Relaxed structures: Fm-3m ZrN(100) on P4/mmm K2PtCl4(111)

12 cells of ZrN(100) on 2 of K2PtCl4(111), with [011] along [1-10]; the film is strained by +1.5% and −1.5% in the plane and +0.2% along its normal. The learned potential PET-MAD placed the film on the substrate, for up to three pairs of terminations. DFT then relaxed up to 6 Å on each side of the interface, with the rest of the substrate held and the rest of the film rigid, and the same atoms of each slab alone.

The interface (48 Cl, 24 K, 72 N, 12 Pt and 72 Zr atoms), relaxed in r2SCAN+rVV10:
228
Lattice="6.0299 7.8024 0 -10.096 7.8024 0 0 0 46.08" pbc="T T F"
Cl -3.406 8.858 6.654
Cl 4.657 8.858 6.654
K -0.981 3.722 8.13
Cl -3.362 5.896 8.062
Pt -1.961 7.745 8.071
K -5.882 7.808 8.129
K 2.181 7.808 8.129
Cl -8.588 9.564 8.055
Cl -0.525 9.564 8.055
K -3.014 11.525 8.13
Cl -5.395 13.698 8.062
Pt -3.994 15.547 8.071
Cl -8.532 6.593 9.431
Cl -0.469 6.593 9.431
Cl -5.442 10.434 9.799
Cl 2.621 10.434 9.799
Pt -1.975 1.526 11.242
Cl -0.552 3.355 11.236
K -2.962 5.441 11.219
Cl -5.42 7.49 11.236
Cl 2.643 7.49 11.236
K -8.046 9.294 11.215
Pt -4.008 9.329 11.242
K 0.017 9.294 11.215
Cl -2.585 11.158 11.236
K -4.995 13.243 11.219
Cl -0.549 0.424 12.693
Cl -2.582 8.226 12.693
Cl -5.412 4.183 12.885
Cl 2.651 4.183 12.885
Pt -3.997 3.089 14.353
K 0.035 3.089 14.353
Cl -2.582 4.92 14.353
K -5.013 6.99 14.353
K 3.05 6.99 14.353
Cl -7.445 9.06 14.353
Cl 0.618 9.06 14.353
Pt -6.03 10.891 14.353
K -1.998 10.891 14.353
Cl -4.615 12.722 14.353
Cl -2.582 1.995 15.822
Cl -4.615 9.798 15.822
Cl -7.445 5.754 16.014
Cl 0.618 5.754 16.014
Cl 0.618 2.829 17.482
Pt -6.03 4.66 17.482
K -1.998 4.66 17.482
Pt 2.033 4.66 17.482
Cl -4.615 6.491 17.482
Cl 3.448 6.491 17.482
K -7.046 8.561 17.482
K 1.016 8.561 17.482
Cl -1.415 10.631 17.482
K -4.031 12.463 17.482
Cl -4.615 3.566 18.951
Cl -6.648 11.369 18.951
Cl -9.478 7.325 19.143
Cl -1.415 7.325 19.143
K 0.896 2.284 20.598
Cl -1.445 4.418 20.631
Pt -8.052 6.227 20.601
Pt 0.008 6.223 20.601
K -4.016 6.361 20.599
K 4.031 6.364 20.553
Cl -6.671 8.088 20.63
Cl 1.381 8.092 20.647
K -1.143 10.101 20.553
Cl -3.484 12.23 20.648
Cl -6.582 5.107 22.018
Cl 1.464 5.084 22.018
Cl -3.345 8.842 22.416
Cl 4.697 8.814 22.414
K -1.102 3.785 23.693
K 2.054 7.709 23.661
K -5.971 7.922 23.691
K -2.943 11.681 23.662
Cl 1.634 2.397 25.039
Cl -3.934 5.625 25.04
Pt 0.046 0.723 25.203
Cl 4.674 6.637 25.241
Pt -2.716 7.586 25.203
Cl -1.242 9.419 25.241
Cl 0.266 5.827 25.348
Cl -7.597 6.083 25.348
Zr 0.348 0.765 27.755
Zr -0.143 5.338 27.849
Zr -7.227 6.605 27.849
Zr -2.678 7.282 27.755
N 1.604 10.192 27.822
N -5.454 11.492 27.822
N 0.093 3.062 27.922
Zr 2.353 3.346 27.89
Zr -4.67 4.691 27.89
N -2.402 4.994 27.906
N 2.136 5.649 27.926
Zr 4.377 5.981 27.892
N -4.965 6.95 27.922
N -7.464 8.877 27.905
Zr -0.68 9.871 27.892
N -0.924 12.123 27.927
Zr -2.159 2.712 27.974
N -0.41 7.611 27.973
Zr 1.847 7.918 28
N 4.091 8.252 27.956
Zr -5.195 9.217 27.974
N -2.95 9.575 27.957
Zr -3.192 11.83 28
N -3.464 14.092 27.974
N 0.356 0.776 30.106
N -2.164 2.726 30.11
N 2.368 3.36 30.085
N -4.68 4.674 30.086
N -0.157 5.319 30.098
N 4.377 5.971 30.109
N -7.213 6.622 30.097
N -2.687 7.272 30.106
N 1.853 7.923 30.125
N -5.209 9.218 30.11
N -0.67 9.873 30.109
N -3.195 11.824 30.125
Zr 0.109 3.045 30.184
Zr -2.411 5.022 30.184
Zr 2.108 5.63 30.188
Zr -4.944 6.938 30.184
Zr -0.437 7.587 30.198
Zr 4.144 8.242 30.197
Zr -7.493 8.879 30.184
Zr -2.927 9.526 30.197
Zr 1.585 10.21 30.177
Zr -5.476 11.506 30.177
Zr -0.912 12.155 30.188
Zr -3.447 14.124 30.198
Zr 0.358 0.77 32.457
Zr -2.166 2.72 32.457
N 0.101 3.046 32.457
Zr 2.368 3.371 32.457
Zr -4.69 4.671 32.457
N -2.423 4.996 32.457
Zr -0.156 5.321 32.457
N 2.111 5.646 32.457
Zr 4.378 5.971 32.457
Zr -7.214 6.622 32.457
N -4.947 6.947 32.457
Zr -2.68 7.272 32.457
N -0.413 7.597 32.457
Zr 1.854 7.922 32.457
N 4.121 8.247 32.457
N -7.471 8.897 32.457
Zr -5.204 9.222 32.457
N -2.937 9.547 32.457
Zr -0.67 9.873 32.457
N 1.597 10.198 32.457
N -5.461 11.498 32.457
Zr -3.194 11.823 32.457
N -0.927 12.148 32.457
N -3.451 14.099 32.457
N 0.358 0.77 34.752
N -2.166 2.72 34.752
Zr 0.101 3.046 34.752
N 2.368 3.371 34.752
N -4.69 4.671 34.752
Zr -2.423 4.996 34.752
N -0.156 5.321 34.752
Zr 2.111 5.646 34.752
N 4.378 5.971 34.752
N -7.214 6.622 34.752
Zr -4.947 6.947 34.752
N -2.68 7.272 34.752
Zr -0.413 7.597 34.752
N 1.854 7.922 34.752
Zr 4.121 8.247 34.752
Zr -7.471 8.897 34.752
N -5.204 9.222 34.752
Zr -2.937 9.547 34.752
N -0.67 9.873 34.752
Zr 1.597 10.198 34.752
Zr -5.461 11.498 34.752
N -3.194 11.823 34.752
Zr -0.927 12.148 34.752
Zr -3.451 14.099 34.752
Zr 0.357 0.769 37.028
Zr -2.167 2.719 37.028
Zr 2.367 3.369 37.028
Zr -4.691 4.67 37.028
Zr -0.157 5.32 37.028
Zr 4.377 5.97 37.028
Zr -7.215 6.62 37.028
Zr -2.681 7.271 37.028
Zr 1.852 7.921 37.028
Zr -5.205 9.221 37.028
Zr -0.672 9.871 37.028
Zr -3.196 11.822 37.028
N 0.101 3.044 37.06
N -2.423 4.994 37.06
N 2.111 5.644 37.06
N -4.947 6.945 37.06
N -0.413 7.595 37.06
N 4.121 8.245 37.06
N -7.471 8.896 37.06
N -2.937 9.546 37.06
N 1.597 10.196 37.06
N -5.461 11.496 37.06
N -0.927 12.146 37.06
N -3.451 14.097 37.06
Zr 0.101 3.045 39.213
Zr -2.423 4.995 39.213
Zr 2.111 5.645 39.213
Zr -4.947 6.946 39.213
Zr -0.413 7.596 39.213
Zr 4.121 8.246 39.213
Zr -7.471 8.896 39.213
Zr -2.937 9.546 39.213
Zr 1.597 10.197 39.213
Zr -5.461 11.497 39.213
Zr -0.927 12.147 39.213
Zr -3.451 14.098 39.213
N 0.358 0.769 39.413
N -2.166 2.719 39.413
N 2.368 3.369 39.413
N -4.69 4.67 39.413
N -0.156 5.32 39.413
N 4.378 5.97 39.413
N -7.213 6.62 39.413
N -2.679 7.271 39.413
N 1.854 7.921 39.413
N -5.204 9.221 39.413
N -0.67 9.871 39.413
N -3.194 11.822 39.413

The strained slab of Fm-3m ZrN(100) alone (72 N and 72 Zr atoms), relaxed in r2SCAN+rVV10:
144
Lattice="6.0299 7.8024 0 -10.096 7.8024 0 0 0 25.6" pbc="T T F"
N 0.103 3.047 7.026
N -2.421 4.997 7.026
N 2.113 5.647 7.026
N -4.944 6.948 7.026
N -0.411 7.598 7.026
N 4.123 8.248 7.026
N -7.468 8.898 7.026
N -2.935 9.549 7.026
N 1.599 10.199 7.026
N -5.459 11.499 7.026
N -0.925 12.149 7.026
N -3.449 14.1 7.026
Zr 0.36 0.771 7.192
Zr -2.164 2.722 7.192
Zr 2.37 3.372 7.192
Zr -4.688 4.672 7.192
Zr -0.153 5.322 7.192
Zr 4.38 5.973 7.192
Zr -7.212 6.623 7.192
Zr -2.678 7.273 7.192
Zr 1.856 7.923 7.192
Zr -5.202 9.224 7.192
Zr -0.668 9.874 7.192
Zr -3.192 11.824 7.192
N 0.36 0.771 9.35
N -2.164 2.722 9.35
N 2.37 3.372 9.35
N -4.688 4.673 9.35
N -0.154 5.323 9.35
N 4.38 5.973 9.35
N -7.212 6.623 9.35
N -2.678 7.273 9.35
N 1.856 7.924 9.35
N -5.202 9.224 9.35
N -0.667 9.874 9.35
N -3.192 11.825 9.35
Zr 0.103 3.047 9.382
Zr -2.421 4.998 9.382
Zr 2.113 5.648 9.382
Zr -4.945 6.948 9.382
Zr -0.411 7.598 9.382
Zr 4.123 8.248 9.382
Zr -7.469 8.899 9.382
Zr -2.935 9.549 9.382
Zr 1.599 10.199 9.382
Zr -5.459 11.5 9.382
Zr -0.925 12.15 9.382
Zr -3.449 14.101 9.382
Zr 0.361 0.771 11.652
Zr -2.163 2.722 11.652
N 0.104 3.047 11.652
Zr 2.371 3.372 11.652
Zr -4.687 4.673 11.652
N -2.42 4.998 11.652
Zr -0.153 5.323 11.652
N 2.114 5.648 11.652
Zr 4.381 5.973 11.652
Zr -7.211 6.623 11.652
N -4.944 6.948 11.652
Zr -2.677 7.273 11.652
N -0.41 7.599 11.652
Zr 1.857 7.924 11.652
N 4.124 8.249 11.652
N -7.468 8.899 11.652
Zr -5.201 9.224 11.652
N -2.934 9.549 11.652
Zr -0.667 9.874 11.652
N 1.6 10.199 11.652
N -5.458 11.5 11.652
Zr -3.191 11.825 11.652
N -0.924 12.15 11.652
N -3.448 14.101 11.652
N 0.361 0.771 13.947
N -2.163 2.722 13.947
Zr 0.104 3.047 13.947
N 2.371 3.372 13.947
N -4.687 4.673 13.947
Zr -2.42 4.998 13.947
N -0.153 5.323 13.947
Zr 2.114 5.648 13.947
N 4.381 5.973 13.947
N -7.211 6.623 13.947
Zr -4.944 6.948 13.947
N -2.677 7.273 13.947
Zr -0.41 7.599 13.947
N 1.857 7.924 13.947
Zr 4.124 8.249 13.947
Zr -7.468 8.899 13.947
N -5.201 9.224 13.947
Zr -2.934 9.549 13.947
N -0.667 9.874 13.947
Zr 1.6 10.199 13.947
Zr -5.458 11.5 13.947
N -3.191 11.825 13.947
Zr -0.924 12.15 13.947
Zr -3.448 14.101 13.947
Zr 0.359 0.77 16.224
Zr -2.165 2.721 16.224
Zr 2.369 3.371 16.224
Zr -4.689 4.671 16.224
Zr -0.155 5.322 16.224
Zr 4.379 5.972 16.224
Zr -7.213 6.622 16.224
Zr -2.679 7.272 16.224
Zr 1.855 7.923 16.224
Zr -5.203 9.223 16.224
Zr -0.669 9.873 16.224
Zr -3.193 11.824 16.224
N 0.104 3.045 16.256
N -2.42 4.996 16.256
N 2.114 5.646 16.256
N -4.944 6.947 16.256
N -0.41 7.597 16.256
N 4.124 8.247 16.256
N -7.468 8.897 16.256
N -2.934 9.547 16.256
N 1.6 10.197 16.256
N -5.458 11.498 16.256
N -0.924 12.148 16.256
N -3.448 14.099 16.256
Zr 0.103 3.046 18.408
Zr -2.421 4.997 18.408
Zr 2.113 5.647 18.408
Zr -4.945 6.947 18.408
Zr -0.411 7.598 18.408
Zr 4.123 8.248 18.408
Zr -7.469 8.898 18.408
Zr -2.935 9.548 18.408
Zr 1.599 10.198 18.408
Zr -5.459 11.499 18.408
Zr -0.925 12.149 18.408
Zr -3.449 14.1 18.408
N 0.361 0.77 18.608
N -2.163 2.721 18.608
N 2.371 3.371 18.608
N -4.687 4.672 18.608
N -0.153 5.322 18.608
N 4.381 5.972 18.608
N -7.211 6.622 18.608
N -2.677 7.272 18.608
N 1.857 7.923 18.608
N -5.201 9.223 18.608
N -0.667 9.873 18.608
N -3.191 11.824 18.608
